Relaxed surfaces of AlTiMn2 (Fm-3m)

Miller indices refer to the conventional cell with roughly a = 6.0 Å. A slab's termination, or an adsorbate's site, needn't be the most stable one. Unless it was free, the lattice is the bulk crystal's, which may come from another functional.

A (100) slab (4 Al, 8 Mn and 4 Ti atoms, net moment 19.5 μB), relaxed in r2SCAN with the first 8 atoms held:
16
Lattice="4.3064 0 0 0 4.3064 0 0 0 25.3577" pbc="T T F"
Mn 2.153 0 10.395
Mn 0 2.153 10.395
Al 0 0 11.918
Ti 2.153 2.153 11.918
Mn 2.153 0 13.44
Mn 0 2.153 13.44
Ti 0 0 14.963
Al 2.153 2.153 14.963
Mn 2.153 0 7.247
Mn 0 2.153 7.247
Ti 0 0 8.856
Al 2.153 2.153 8.878
Mn 2.153 0 16.522
Mn 0 2.153 16.522
Al 0 0 17.955
Ti 2.153 2.153 18.091

A (110) slab (5 Al, 10 Mn and 5 Ti atoms, net moment 23.5 μB), relaxed in r2SCAN:
20
Lattice="4.3064 0 0 0 6.0901 0 0 0 23.3127" pbc="T T F"
Ti 0 3.045 7.331
Al 0 0 7.439
Mn 2.153 1.503 7.413
Mn 2.153 4.587 7.413
Ti 2.153 0 9.531
Mn 0 1.564 9.51
Al 2.153 3.045 9.538
Mn 0 4.526 9.51
Al 0 0 11.656
Mn 2.153 1.531 11.656
Ti 0 3.045 11.656
Mn 2.153 4.56 11.656
Ti 2.153 0 13.782
Mn 0 1.564 13.803
Al 2.153 3.045 13.774
Mn 0 4.526 13.803
Al 0 0 15.874
Mn 2.153 1.503 15.899
Mn 2.153 4.587 15.899
Ti 0 3.045 15.982

A (111) slab (3 Al, 6 Mn and 3 Ti atoms, net moment 13.9 μB), relaxed in r2SCAN with the first 4 atoms held:
12
Lattice="4.3064 0 0 -2.1532 3.7294 0 0 0 24.3694" pbc="T T F"
Ti 2.153 1.243 10.866
Mn 0 0 11.745
Al 0 2.486 12.624
Mn 2.153 1.243 13.503
Ti 0 2.486 7.44
Mn 2.153 1.243 8.419
Al 0 0 9.065
Mn 0 2.486 9.925
Ti 0 0 14.402
Mn 0 2.486 15.348
Al 2.153 1.243 16.082
Mn 0 0 16.995

A (210) slab (16 Al, 32 Mn and 16 Ti atoms, net moment 74.3 μB), relaxed in r2SCAN:
64
Lattice="6.0901 0 0 0 13.6179 0 0 0 25.5944" pbc="T T F"
Mn 1.524 2.274 7.35
Mn 4.566 2.274 7.35
Ti 3.045 0.089 7.984
Al 0 0.149 8.051
Ti 0 7.008 8.138
Al 3.045 6.783 8.218
Mn 1.478 4.795 8.707
Mn 4.612 4.795 8.707
Mn 1.497 11.626 8.687
Mn 4.593 11.626 8.687
Ti 3.045 9.459 9.324
Ti 0 2.724 9.443
Al 3.045 2.758 9.474
Al 0 9.546 9.49
Mn 1.569 0.679 10.072
Mn 4.521 0.679 10.072
Mn 1.497 7.518 10.106
Mn 4.593 7.518 10.106
Ti 0 12.258 10.747
Al 3.045 12.251 10.738
Al 0 5.473 10.79
Ti 3.045 5.463 10.802
Mn 1.571 10.204 11.424
Mn 4.519 10.204 11.424
Mn 1.516 3.426 11.466
Mn 4.574 3.426 11.466
Al 0 1.352 12.104
Ti 3.045 1.374 12.116
Ti 0 8.176 12.131
Al 3.045 8.155 12.142
Mn 1.507 6.133 12.822
Mn 4.583 6.133 12.822
Mn 1.538 12.932 12.772
Mn 4.552 12.932 12.772
Ti 0 4.073 13.479
Al 3.045 4.095 13.49
Al 0 10.91 13.453
Ti 3.045 10.889 13.463
Mn 1.529 2.021 14.128
Mn 4.561 2.021 14.128
Mn 1.474 8.861 14.17
Mn 4.616 8.861 14.17
Ti 3.045 6.807 14.848
Ti 0 13.603 14.793
Al 3.045 13.592 14.804
Al 0 6.814 14.857
Mn 1.476 4.768 15.522
Mn 4.614 4.768 15.522
Mn 1.548 11.547 15.488
Mn 4.542 11.547 15.488
Al 0 2.689 16.12
Al 3.045 9.519 16.104
Ti 3.045 2.723 16.152
Ti 0 9.606 16.27
Mn 1.567 0.652 16.887
Mn 4.523 0.652 16.887
Mn 1.548 7.44 16.908
Mn 4.542 7.44 16.908
Al 0 12.282 17.377
Al 3.045 5.298 17.543
Ti 3.045 12.057 17.456
Ti 0 5.358 17.61
Mn 1.521 3.173 18.245
Mn 4.569 3.173 18.245
